Relaxed structures: Hf3Nb on amorphous Al2O3

The learned potential PET-MAD made the oxide and the electrode by melting and quenching. DFT then relaxed the atoms toward forces of 0.1 eV/Å.

A periodic stack of oxide and electrode (Al58Hf43Nb14O87), relaxed in r2SCAN:
202
Lattice="10.5 0 0 0 10.5 0 0 0 26.9089" pbc="T T T"
Al 3.185 9.259 0.02
Al 1.479 3.018 0.241
O 0.715 6.781 0.239
O 8.808 2.431 0.28
O 8.97 5.807 0.388
O 3.242 2.462 0.49
O 6.329 6.617 0.525
O 8.743 8.332 0.539
Al 8.268 10.109 0.527
Al 4.616 1.286 0.591
O 0.181 4.024 0.955
O 0.917 1.39 1.101
Al 4.983 5.669 1.203
Al 7.336 7.707 1.433
O 3.306 6.121 1.47
O 6.738 9.32 1.513
Al 10.337 5.647 1.591
O 2.747 9.431 1.634
Al 8.914 2.261 2.05
O 8.392 0.555 2.07
O 5.553 1.261 2.097
O 7.579 3.295 2.656
O 5.574 4.935 2.664
Al 0.885 0.993 2.77
Al 6.743 10.457 2.838
O 0.898 6.342 2.856
O 7.26 6.966 3.038
Al 7.432 5.079 3.129
O 9.22 5.332 3.091
Al 2.609 6.359 3.052
O 0.415 9.796 3.087
O 10.29 2.284 3.305
Al 6.122 2.458 3.284
Al 2.255 9.468 3.287
O 2.417 0.818 3.621
O 2.929 7.906 3.831
O 6.935 1.152 4.228
O 3.042 5.091 4.172
O 6.075 9.257 4.17
Al 10.311 6.136 4.263
O 5.022 3.085 4.437
Al 4.863 4.869 4.49
Al 6.473 7.52 4.516
Al 0.004 9.304 4.748
O 6.934 4.928 4.84
O 4.981 6.668 4.832
Al 0.039 3.042 4.919
O 9.983 7.665 5.005
O 0.533 4.745 5.168
O 1.674 9.618 5.278
O 9.123 10.251 5.415
Al 2.378 0.772 5.465
O 8.926 2.762 5.545
Al 3.573 7.579 5.459
Al 5.388 10.094 5.607
O 4.234 0.93 5.68
Al 7.918 1.238 5.734
O 1.362 2.251 5.783
Al 2.294 4.849 5.879
Al 7.721 3.961 6.051
O 7.347 7.61 6.08
Al 4.809 2.573 6.229
O 4.029 4.257 6.29
O 4.285 8.914 6.343
O 2.413 6.599 6.36
Al 8.227 9.085 6.42
O 6.645 2.609 6.525
O 6.882 10.376 6.57
O 8.081 4.997 7.381
O 5.417 6.2 7.582
Al 7.162 6.534 7.613
Hf 1.499 2.038 8.027
O 8.745 9.22 8.059
Hf 3.175 9.917 8.083
Hf 1.674 6.978 8.309
Hf 4.24 4.611 8.452
Al 4.756 7.546 8.626
Nb 6.695 2.926 8.749
Hf 6.947 0.15 8.806
Hf 0.072 9.929 8.892
Hf 9.062 5.121 9.353
Hf 4.277 1.623 9.831
Hf 9.231 2.059 9.942
Hf 8.261 8.096 9.88
Hf 1.58 4.298 10.052
Hf 6.215 6.197 10.642
Nb 3.381 6.516 10.616
Hf 5.16 9.234 10.741
Nb 1.338 1.411 10.939
Hf 2.264 9.302 10.947
Hf 0.436 7.105 10.96
Nb 6.702 0.937 11.483
Hf 7.286 3.691 11.533
Nb 4.366 3.975 11.492
Hf 9.709 9.893 11.685
Hf 8.723 6.179 12.407
Hf 10.285 3.533 12.458
Nb 1.978 5.534 12.785
Nb 4.007 0.486 12.931
Hf 7.163 8.638 12.934
Hf 3.832 7.977 13.269
Hf 2.455 2.849 13.416
Hf 8.474 1.259 13.508
Hf 5.72 5.625 13.574
Hf 1.208 0.081 13.798
Hf 5.574 2.52 14.117
Hf 0.462 7.511 14.449
Hf 8.24 4.126 14.524
Hf 3.217 5.293 15.156
Hf 5.717 10.101 15.273
Hf 9.078 9.678 15.383
Nb 10.33 2.079 15.512
Nb 0.361 4.954 15.505
Nb 2.852 8.833 15.515
Hf 7.899 6.877 15.823
Hf 3.21 1.497 16.04
Nb 7.791 1.74 16.357
Hf 6.02 4.421 16.403
Hf 5.016 7.249 16.418
Hf 0.985 10.173 17.057
Nb 9.955 7.583 17.39
Hf 2.013 6.84 17.464
Hf 8.873 4.384 17.557
Nb 5.666 1.601 17.763
Hf 7.232 9.417 17.791
Hf 4.045 9.684 17.835
Nb 0.819 3.011 17.852
Hf 3.525 3.987 17.859
Al 7.171 6.441 18.589
Hf 9.402 1.045 18.655
Hf 2.454 1.347 19.049
O 8.136 5.084 19.412
O 1.95 6.312 19.442
O 9.761 7.617 19.59
O 5.888 2.151 19.839
O 4.106 4.296 19.826
O 6.974 7.732 19.939
O 8.265 10.085 19.994
Al 6.643 0.522 20.175
Al 9.327 4.092 20.407
Al 3.322 5.754 20.409
Al 0.549 6.784 20.437
Al 8.548 8.378 20.604
Al 5.165 3.34 20.914
Al 5.533 8.087 21.005
O 4.033 7.189 21.125
O 5.323 9.855 21.055
O 10.392 5.307 21.262
O 8.759 3.153 21.728
O 1.159 7.738 21.775
O 6.869 1.084 21.95
O 2.527 5.307 21.893
O 4.224 2.121 21.966
O 5.76 4.485 22.045
Al 5.179 0.579 22.294
O 8.876 7.926 22.287
O 6.273 7.514 22.493
Al 0.981 4.954 22.647
Al 2.669 7 22.669
Al 8.011 2.114 22.836
Al 5.698 5.885 23.022
Al 2.794 2.387 23.099
O 1.237 3.271 23.108
O 2.325 0.767 23.213
Al 10.427 7.683 23.242
O 3.049 8.536 23.634
O 9.401 1.379 23.786
O 1.087 6.348 23.75
O 4.117 6.263 23.754
Al 7.593 7.769 23.766
O 0.239 9.382 23.812
O 5.183 0.48 24.044
Al 1.938 9.84 24.021
O 7.683 9.555 24.217
O 7.027 2.493 24.29
Al 0.044 2.678 24.307
O 3.821 3.056 24.416
O 6.881 6.06 24.372
Al 5.33 2.176 24.476
Al 9.29 10.215 24.455
O 9.229 7.429 24.729
Al 4.194 7.703 24.715
O 9.781 4.051 24.961
O 5.738 8.306 25.112
Al 6.109 9.982 25.278
O 1.012 2.069 25.648
O 1.959 9.97 25.838
Al 6.53 5.544 25.986
Al 3.826 3.623 26.12
Al 7.301 2.34 26.153
O 3.274 7.602 26.221
O 9.681 10.353 26.214
O 7.163 0.512 26.32
O 5.421 2.362 26.268
O 2.29 4.514 26.343
O 7.382 4.114 26.353
Al 9.651 7.212 26.402
Al 0.746 0.543 26.5
O 4.869 4.982 26.469
Al 9.182 4.137 26.579
O 4.59 10.275 26.598
Al 2.33 6.217 26.815

A periodic stack of oxide and electrode (Al58Hf43Nb14O87), relaxed in r2SCAN:
202
Lattice="10.5 0 0 0 10.5 0 0 0 27.3122" pbc="T T T"
O 6.855 2.502 0.139
O 2.188 1.721 0.324
O 6.572 7.595 0.333
O 1.923 9.834 0.361
Al 1.865 7.945 0.613
Al 8.013 1.239 0.672
Al 0.097 10.029 0.73
O 3.751 7.936 0.751
O 4.804 3.59 0.992
Al 6.615 4.195 0.952
O 0.041 3.192 1.19
Al 1.17 4.75 1.3
O 0.243 8.389 1.457
O 1.819 6.484 1.683
Al 2.285 0.643 1.756
O 10.092 5.427 1.949
O 6.156 5.649 1.971
Al 6.836 7.278 2.142
O 0.559 0.49 2.319
O 8.352 0.937 2.327
O 7.675 3.853 2.33
Al 9.412 3.867 2.335
Al 3.793 3.408 2.448
Al 4.042 8.331 2.442
Al 10.321 7.066 2.514
O 2.32 4.319 2.625
O 5.776 8.643 2.733
O 8.522 7.444 2.777
O 3.268 9.862 2.783
O 3.235 1.798 2.882
Al 9.752 1.205 3.331
Al 2.316 5.873 3.511
Al 6.566 4.714 3.57
O 3.762 6.933 3.561
O 9.745 2.967 3.831
O 4.83 4.016 3.802
O 0.891 6.829 4.002
Al 3.656 0.582 4.086
O 6.538 6.5 4.224
Al 6.008 9.573 4.277
O 5.477 0.769 4.387
Al 8.228 7.141 4.562
O 8.836 5.502 4.7
O 7.094 3.484 4.847
O 7.487 8.936 4.843
Al 4.969 7 4.872
O 9.537 0.589 5.012
Al 8.83 3.856 5.123
O 4.768 8.706 5.249
O 2.574 4.899 5.27
Al 6.163 2.108 5.479
Al 4.195 4.22 5.486
O 9.611 7.996 5.466
O 2.921 0.203 5.554
Al 8.901 9.561 5.612
Al 0.645 7.212 5.707
O 4.924 5.735 6.064
O 4.848 2.864 6.427
O 7.309 1.307 6.508
O 1.951 8.13 6.476
Al 3.421 9.3 6.453
Al 9.162 1.449 6.655
O 9.276 3.278 6.719
O 0.467 5.801 6.741
Al 2.01 4.902 7.07
O 8.745 10.052 7.279
O 0.119 1.119 7.64
Hf 4.954 6.153 8.067
Hf 9.79 4.949 8.218
Hf 6.891 0.144 8.263
Hf 1.283 2.408 8.645
Hf 2.237 7.727 8.578
Hf 4.79 2.6 8.696
Al 3.182 0.264 8.945
Hf 10.141 9.972 8.876
Nb 4.874 8.734 8.952
Hf 7.588 7.447 9.282
Hf 2.991 4.875 9.807
Hf 7.972 2.485 10.164
Nb 10.242 7.336 10.284
Hf 6.028 4.807 10.625
Nb 0.462 4.095 10.821
Nb 1.715 9.443 10.871
Hf 7.865 10.029 10.927
Hf 4.788 10.219 11.243
Hf 2.791 2.073 11.315
Nb 8.734 5.4 11.254
Hf 4.414 7.26 11.355
Hf 10.376 1.278 11.492
Hf 1.611 6.518 12.25
Nb 7.312 7.534 12.252
Hf 5.804 2.328 12.383
Hf 9.941 8.795 12.815
Hf 3.768 4.553 12.906
Nb 8.424 3.467 13.024
Hf 8.326 0.726 13.611
Hf 1.027 3.593 13.636
Hf 2.663 9.099 13.593
Nb 6.535 5.371 13.708
Hf 5.754 9.924 14.02
Hf 9.651 5.955 14.079
Hf 0.625 0.724 14.24
Nb 4.775 7.284 14.242
Hf 3.611 1.708 14.45
Hf 7.818 7.974 15.193
Hf 6.579 2.096 15.391
Hf 2.427 6.179 15.353
Nb 0.458 8.356 15.528
Nb 4.732 4.159 15.886
Hf 9.596 2.958 16.147
Nb 7.703 5.054 16.316
Hf 2.044 3.366 16.525
Nb 3.254 8.857 16.497
Nb 1.719 0.527 16.647
Hf 9.165 10.495 16.608
Hf 10.458 5.941 17.009
Hf 5.428 6.809 16.95
Hf 6.113 9.765 17.001
Hf 4.325 1.677 17.575
Hf 7.483 1.936 18.221
Hf 8.264 7.786 18.227
Hf 0.837 8.881 18.335
Hf 5.688 4.238 18.652
Hf 0.428 1.884 18.797
Hf 8.784 4.597 18.981
Al 3.485 9.694 19.089
O 4.415 1.924 19.843
O 7.601 8.524 20.038
O 1.84 9.748 20.057
O 7.308 0.911 20.165
O 1.735 2.444 20.418
O 4.589 4.429 20.478
O 9.901 1.003 20.647
O 4.609 9.817 20.599
Al 8.498 9.994 20.569
Al 5.56 0.864 20.718
Al 8.603 2.375 20.719
O 9.746 3.892 20.838
Al 3.416 3.082 20.855
Al 7.35 6.956 20.943
O 5.442 7.109 21.248
Al 0.637 10.295 21.19
O 9.966 8.997 21.337
Al 0.823 3.544 21.475
O 2.197 4.593 21.7
O 7.076 5.182 21.704
Al 5.328 5.419 21.69
Al 4.581 8.537 21.803
O 8.074 10.17 22.341
O 5.825 1.326 22.385
O 8.146 2.564 22.446
O 7.885 7.488 22.606
O 3.737 2.837 22.699
O 3.091 8.584 22.822
O 1.038 0.065 22.897
Al 8.064 4.295 22.859
Al 9.105 8.764 22.943
O 0.594 2.836 23.122
Al 3.088 4.409 23.183
Al 7.515 1.063 23.285
O 4.62 5.311 23.321
O 5.47 8.936 23.279
Al 1.601 9.044 23.647
O 9.476 4.93 23.734
Al 4.871 1.9 23.823
Al 6.823 8.041 23.926
O 0.099 8.161 23.915
Al 0.324 1.299 23.971
Al 0.384 4.103 24.334
Al 4.027 9.408 24.31
O 9.164 0.87 24.399
O 7.158 4.346 24.403
O 3.825 0.665 24.495
O 1.977 4.899 24.471
O 6.407 1.092 24.726
O 8.123 8.947 24.687
Al 5.523 5.045 24.903
O 6.403 6.762 25.096
O 2.406 9.368 25.164
O 4.846 3.328 25.281
O 1.24 1.497 25.439
Al 8.618 4.662 25.474
Al 10.416 7.672 25.64
O 10.025 3.571 25.794
O 5.064 8.996 25.769
Al 8.825 10.272 25.785
O 9.16 6.456 25.919
Al 5.872 0.06 26.077
Al 2.47 5.588 26.071
O 4.218 6.013 26.054
Al 2.643 0.525 26.18
O 1.46 7.067 26.346
Al 7.535 6.741 26.486
O 10.034 9.166 26.465
Al 4.924 7.544 26.789
O 4.544 0.885 26.921
Al 5.091 2.547 26.897
O 7.391 5.006 26.865
O 7.408 10.412 26.924
Al 0.624 2.474 26.964
O 1.806 4.34 27.043
O 9.686 0.986 27.22

A periodic stack of oxide and electrode (Al58Hf43Nb14O87), relaxed in r2SCAN:
202
Lattice="10.5 0 0 0 10.5 0 0 0 27.3234" pbc="T T T"
O 8.559 8.065 0.117
O 6.56 10.263 0.153
O 0.944 0.788 0.315
O 8.581 1.766 0.371
O 5.997 7.163 0.565
Al 6.771 5.598 0.718
Al 6.928 8.622 0.772
Al 9.691 6.875 0.86
Al 2.574 1.002 1.117
Al 10.095 1.511 1.209
O 5.189 4.767 1.31
Al 3.72 5.897 1.257
Al 2.053 8.465 1.442
Al 7.406 0.744 1.598
O 6.082 1.897 1.694
O 8.322 5.998 1.661
O 0.669 7.352 1.727
O 3.267 2.442 1.913
Al 4.978 3.135 2.132
O 2.404 4.986 2.085
O 3.474 7.518 2.135
O 2.308 10.092 2.269
O 7.183 9.436 2.352
O 0.618 2.353 2.503
O 9.004 0.94 2.57
Al 2.155 3.282 3.044
Al 1.271 5.921 3.152
Al 8.399 5.716 3.406
O 10.129 5.517 3.68
Al 10.049 1.655 3.795
O 4.529 3.521 3.844
O 7.325 4.41 3.756
Al 2.07 0.002 4.028
Al 3.684 7.751 3.972
Al 7.074 8.808 3.988
O 1.789 7.312 4.149
O 7.996 7.272 4.229
O 1.669 4.375 4.341
O 2.604 1.642 4.359
O 0.322 0.141 4.512
O 5.485 8.174 4.456
O 3.103 9.304 4.827
Al 4.219 2.068 4.931
O 5.483 0.966 4.994
O 9.679 2.867 4.967
O 4.013 6.328 5.002
O 7.902 10.056 5.042
Al 4.391 4.663 5.22
Al 0.082 4.524 5.267
Al 7.358 4.196 5.48
Al 1.066 7.5 5.737
Al 9.59 9.954 5.679
O 9.916 8.206 5.835
O 8.794 5.241 5.87
Al 6.884 0.801 5.971
O 5.93 5.173 6.038
Al 8.548 7.018 5.964
Al 5.552 7.065 5.968
O 7.448 2.553 6.283
O 3.969 3.246 6.284
O 0.827 5.913 6.412
Al 3.328 9.118 6.591
Al 9.342 2.544 6.803
O 0.66 3.452 6.771
O 7.118 7.646 6.782
O 9.424 0.724 6.872
O 1.773 8.405 7.08
O 3.326 0.243 7.228
O 4.508 7.944 7.159
Hf 2.066 1.946 7.415
O 6.498 10.457 7.475
Al 1.658 4.779 7.649
Al 7.19 8.949 8.318
Hf 4.399 3.846 8.412
Hf 4.843 0.626 8.73
Hf 0.482 7.053 8.712
Hf 7.263 2.921 8.989
Hf 9.912 0.826 9.053
Hf 1.828 9.815 9.099
Hf 4.433 7.505 9.276
Hf 10.008 3.91 9.42
Hf 7.826 6.279 9.646
Hf 2.312 2.212 10.187
Nb 2.289 5.081 10.162
Hf 9.365 8.789 10.536
Nb 5.104 5.272 10.931
Nb 2.16 7.634 10.978
Hf 5.246 2.335 11.142
Hf 6.317 9.376 11.198
Nb 8.086 1.516 11.341
Nb 3.626 10.25 11.27
Nb 10.177 6.083 11.47
Nb 7.95 4.149 11.597
Hf 0.801 0.322 11.925
Nb 0.143 3.227 12.147
Hf 7.572 6.912 12.643
Hf 4.374 7.315 13.012
Hf 2.861 2.3 13.207
Hf 2.123 5.178 13.204
Hf 0.814 8.096 13.261
Hf 8.641 10.02 13.283
Hf 5.412 4.182 13.525
Hf 5.442 0.768 13.676
Nb 3.08 9.82 14.068
Hf 7.745 2.446 14.312
Hf 9.617 4.961 14.352
Nb 6.475 8.824 14.675
Hf 0.051 2.06 14.819
Hf 9.116 7.715 15.276
Hf 6.843 5.815 15.701
Hf 0.705 9.86 15.66
Hf 1.42 6.838 15.807
Hf 2.999 1.6 16.052
Hf 3.776 4.87 16.107
Hf 4.241 7.99 16.09
Nb 5.765 3.073 16.34
Hf 8.441 0.32 16.628
Hf 5.518 0.298 16.83
Nb 1.159 4.063 16.866
Hf 8.709 3.412 17.085
Hf 7 8.225 17.524
Nb 9.187 6.067 17.594
Nb 0.63 1.47 17.731
Hf 2.71 9.779 17.969
Hf 0.08 8.328 18.174
O 8.963 1.669 18.382
Hf 2.606 6.478 18.357
Hf 5.758 5.279 18.515
Hf 3.386 3.005 18.566
Hf 0.265 4.71 19.567
Al 8.464 9.405 19.77
Al 8.612 2.004 20.088
O 3.713 6.449 20.238
Al 1.079 10.273 20.161
O 4.599 3.96 20.293
O 2.652 2.203 20.44
O 10.213 9.147 20.365
O 2.969 9.854 20.426
O 6.588 5.855 20.513
O 10.114 2.808 20.581
O 7.878 0.416 20.669
O 5.182 1.199 20.74
Al 3.626 8.199 20.658
O 5.431 8.782 20.738
O 7.444 3.211 20.815
Al 9.901 7.382 20.844
Al 5.724 2.858 21.089
O 8.155 8.095 21.137
Al 3.463 0.871 21.162
O 1.679 4.399 21.151
Al 7.932 4.923 21.176
Al 3.345 4.967 21.151
Al 6.535 7.461 21.198
Al 6.24 10.36 21.216
O 9.618 5.534 21.335
Al 1.162 2.597 21.418
O 1.114 0.654 21.716
O 3.098 7.784 22.429
O 0.096 7.412 22.639
O 3.887 5.163 22.841
O 3.438 0.935 22.921
O 5.624 2.853 22.863
O 5.932 7.425 22.884
O 7.884 5.486 22.96
O 5.985 10.411 22.958
O 1.015 2.553 23.207
Al 9.668 5.954 23.163
Al 1.701 0.772 23.428
Al 1.588 8.008 23.403
Al 4.332 6.811 23.465
Al 4.97 1.348 23.783
Al 4.903 4.114 23.916
Al 7.008 6.587 24.144
O 1.597 9.601 24.155
Al 5.68 9.235 24.307
O 0.077 5.01 24.374
O 5.587 5.586 24.611
Al 0.464 3.247 24.694
O 4.087 2.791 24.751
O 4.351 8.057 24.819
O 8.736 6.635 24.935
O 1.927 6.954 24.851
O 7.097 8.393 24.93
O 5.03 0.154 25.154
O 1.558 1.293 25.222
O 9.373 3.251 25.532
Al 8.704 8.374 25.681
O 9.952 9.519 25.688
Al 9.221 5.086 25.792
Al 2.846 2.361 25.866
O 1.773 3.814 25.884
O 6.422 2.235 25.973
Al 1.509 5.594 25.998
Al 3.079 7.772 25.981
Al 1.029 10.162 25.959
Al 7.912 2.849 26.494
Al 5.492 0.942 26.667
O 7.713 4.67 26.788
O 10.434 5.827 26.901
O 2.973 6.27 26.984
O 2.197 8.966 26.987
O 3.686 1.299 27.06

A periodic stack of oxide and electrode (Al58Hf43Nb14O87), relaxed in r2SCAN:
202
Lattice="10.5 0 0 0 10.5 0 0 0 27.3413" pbc="T T T"
O 8.106 0.246 0.222
O 7.924 2.896 0.21
Al 4.792 4.898 0.546
Al 7.591 6.852 0.488
O 5.885 6.247 0.597
O 3.695 7.997 0.554
O 5.335 3.226 0.776
O 0.487 6.593 1.112
Al 2.003 7.618 1.191
O 4.223 0.833 1.339
O 3.231 4.865 1.275
O 7.01 8.409 1.347
O 1.093 3.81 1.397
Al 0.397 2.239 1.511
Al 2.582 0.115 1.573
Al 5.286 7.785 1.605
Al 6.834 2.924 1.672
Al 8.323 0.483 1.909
O 8.344 6.497 2.13
O 1.58 9.188 2.068
O 6.753 1.234 2.398
O 9.236 9.59 2.364
O 1.641 1.373 2.464
O 9.412 1.861 2.451
Al 2.079 4.844 2.646
Al 10.034 6.2 2.556
O 2.517 6.712 2.719
Al 8.188 8.204 2.731
O 4.913 9.201 2.696
O 6.948 4.167 2.809
Al 5.152 0.45 2.89
O 5.608 6.896 3.183
Al 0.294 9.181 3.438
O 0.473 5.107 3.571
O 9.796 7.616 3.656
Al 6.487 5.476 3.811
O 3.821 1.044 3.928
O 2.887 3.784 3.92
Al 2.337 2.077 4.094
Al 9.754 1.692 4.196
Al 5.658 8.518 4.218
Al 2.79 7.354 4.313
O 7.473 8.408 4.344
O 10.271 0.031 4.479
O 1.467 8.457 4.689
O 5.787 10.352 4.734
O 0.583 2.629 4.818
O 5.341 4.934 5.077
O 7.572 5.993 5.205
O 4.188 8.047 5.16
O 8.388 1.539 5.272
O 2.479 5.903 5.298
Al 8.783 7.307 5.265
Al 0.836 5.068 5.356
Al 3.692 4.518 5.464
Al 4.156 0.755 5.733
Al 6.869 0.789 5.767
O 2.637 1.72 5.878
O 10.291 6.348 5.922
Al 9.421 10.362 6.114
Al 0.684 7.88 6.201
O 9.588 8.624 6.221
O 5.532 1.761 6.383
Al 6.328 5.504 6.531
Al 1.132 2.283 6.644
O 1.283 4.147 6.839
Al 3.845 8.191 6.936
O 7.765 10.318 6.94
O 0.232 0.658 6.994
O 4.056 10.019 7.033
O 7.189 4 7.152
O 2.002 8.085 7.306
Al 8.599 2.88 7.646
Hf 5.601 2.88 8.14
Nb 3.256 4.754 8.246
Hf 0.424 3.992 8.884
Hf 0.134 1.06 8.992
Hf 7.588 10.485 8.972
Hf 5.099 6.733 9.051
Hf 4.544 9.909 9.071
Hf 7.746 4.983 9.183
Hf 2.086 8.031 9.383
Hf 2.883 2.399 9.892
Nb 7.953 2.436 10.198
Hf 7.671 7.588 10.218
Nb 2.614 5.396 10.697
Hf 10.298 6.385 10.757
Hf 5.255 4.215 10.901
Hf 9.846 9.504 10.942
Nb 5.403 1.399 10.952
Hf 2.5 0.005 11.654
Hf 0.381 2.358 11.674
Hf 4.2 7.884 11.671
Nb 6.456 9.494 11.717
Hf 8.608 4.458 12.177
Nb 1.417 7.849 12.292
Hf 8.201 1.064 12.602
Nb 6.445 6.198 12.609
Nb 3.24 2.748 12.94
Nb 1.004 4.787 12.994
Hf 8.765 7.76 13.212
Hf 3.679 5.594 13.647
Hf 6.277 3.324 13.721
Hf 4.951 0.493 13.792
Hf 0.075 10.11 13.861
Hf 2.979 8.824 14.335
Hf 9.927 2.706 14.509
Hf 5.873 8.03 14.606
Hf 0.539 6.704 15.043
Nb 2.075 1.242 15.102
Hf 8.43 5.249 15.189
Hf 7.432 0.066 15.33
Nb 5.608 5.272 15.899
Hf 1.986 4.058 16.003
Hf 4.524 2.513 16.178
Nb 7.482 2.793 16.357
Nb 3.113 6.764 16.422
Nb 9.946 0.703 16.627
Hf 8.587 8.117 16.726
Hf 1.252 9.194 16.704
Hf 4.591 10.075 16.726
Hf 9.976 3.408 17.484
Hf 5.718 7.53 17.657
Hf 0.398 6.51 17.97
Hf 2.327 1.318 18.106
Hf 7.541 5.124 18.149
Hf 4.066 4.935 18.18
Hf 7.685 0.586 18.358
Hf 2.978 8.238 18.847
O 9.657 4.939 18.976
Hf 10.223 9.619 19.117
Al 8.084 7.975 19.356
O 3.074 0.965 20.313
O 8.063 1.682 20.528
O 0.417 0.449 20.61
Al 9.583 4.771 20.718
O 7.735 4.423 20.822
O 7.117 7.456 20.766
O 9.177 8.807 20.764
O 2.229 8.466 20.857
Al 1.973 10.241 20.972
Al 9.728 1.608 21.119
O 1.063 5.685 21.149
O 5.239 3.093 21.193
O 10.447 3.257 21.173
Al 6.989 2.852 21.337
Al 3.883 1.975 21.468
Al 7.407 6.025 21.79
O 2.901 3.435 21.859
Al 1.325 4.126 21.931
Al 2.004 7.028 21.88
Al 7.857 8.614 21.962
O 9.208 5.848 22.081
Al 4.385 4.54 22.183
O 5.745 5.69 22.157
O 3.401 6.122 22.492
O 4.546 8.721 22.543
O 7.368 10.051 22.665
O 2.05 10.465 22.749
O 9.707 1.165 22.895
O 4.368 1.129 23.015
Al 4.904 7.102 22.956
O 6.983 2.28 23.116
O 7.58 7.323 23.207
Al 10.294 6.159 23.44
O 1.046 7.489 23.39
Al 3.734 9.958 23.381
Al 8.017 0.85 23.512
O 0.638 4.54 23.521
Al 0.707 0.671 23.695
O 4.783 3.896 23.816
Al 5.378 2.235 24.044
O 5.425 6.759 24.609
O 1.222 2.038 24.72
Al 7.473 6.775 24.884
Al 1.442 8.495 24.92
O 3.165 9.092 24.875
Al 0.388 3.585 24.974
O 9.477 6.332 24.957
Al 5.175 5.083 25.076
O 0.684 10.112 25.083
O 8.055 0.504 25.232
O 9.247 3.109 25.449
O 6.964 5.012 25.425
O 5.215 1.843 25.694
O 0.976 4.694 26.228
O 7.666 7.917 26.246
Al 1.487 1.03 26.264
O 3.999 4.763 26.312
Al 8.211 4.219 26.386
O 1.225 7.551 26.358
O 5.487 9.664 26.447
Al 7.207 9.687 26.436
Al 8.789 1.573 26.536
Al 3.857 9.192 26.546
Al 10.498 6.238 26.627
O 2.672 2.368 26.947
O 2.498 10.312 27.116
Al 4.426 1.935 27.238
O 8.843 5.622 27.217
O 0.041 1.5 27.252
Al 2.299 4.093 27.283
